Relaxed surfaces of InGaZnO4 (P2/m)

Miller indices refer to the conventional cell with roughly a = 5.7 Å, b = 3.3 Å, c = 8.9 Å, beta = 102.3°. A slab's termination, or an adsorbate's site, needn't be the most stable one. Unless it was free, the lattice is the bulk crystal's, which may come from another functional.

A (001) slab (2 Ga, 2 In, 8 O and 2 Zn atoms), relaxed in r2SCAN:
14
Lattice="3.296 0 0 0 5.7579 0 0 0 21.0904" pbc="T T F"
O 0 0.095 7.141
O 1.648 2.792 7.174
Ga 0 1.894 7.537
Zn 1.648 4.83 7.497
O 0 1.94 9.438
O 1.648 4.775 9.518
In 0 0 10.545
In 1.648 2.879 10.545
O 1.648 0.983 11.572
O 0 3.818 11.653
Zn 1.648 0.928 13.593
Ga 0 3.864 13.554
O 1.648 2.966 13.916
O 0 5.663 13.95

A (001) slab with H added as an adsorbate (4 Ga, 1 H, 4 In, 16 O and 4 Zn atoms), relaxed in r2SCAN with the first 16 atoms held:
29
Lattice="-6.5919 0 0 -3.296 -5.7579 0 0 0 21.0904" pbc="T T F"
O -6.592 -5.663 5.891
O -3.296 -5.663 5.891
O -8.24 -2.966 5.924
O -4.944 -2.966 5.924
Zn -4.944 -0.928 6.247
Zn -1.648 -0.928 6.247
Ga -6.592 -3.864 6.287
Ga -3.296 -3.864 6.287
O -6.592 -3.818 8.188
O -3.296 -3.818 8.188
O -4.944 -0.983 8.268
O -1.648 -0.983 8.268
In -4.944 -2.879 9.295
In -1.648 -2.879 9.295
In -3.296 0 9.295
In 0 0 9.295
O -8.247 -4.781 10.369
O -4.937 -4.781 10.369
O -3.296 -1.942 10.444
O -6.592 -1.918 10.468
Zn -8.129 -4.776 12.332
Zn -5.054 -4.777 12.331
Ga -6.592 -2.047 12.332
Ga -3.296 -1.921 12.341
O -4.932 -2.82 12.788
O -1.66 -2.82 12.788
O -3.296 -0.124 12.816
O -6.593 -0.137 12.909
H -6.593 -0.133 13.88
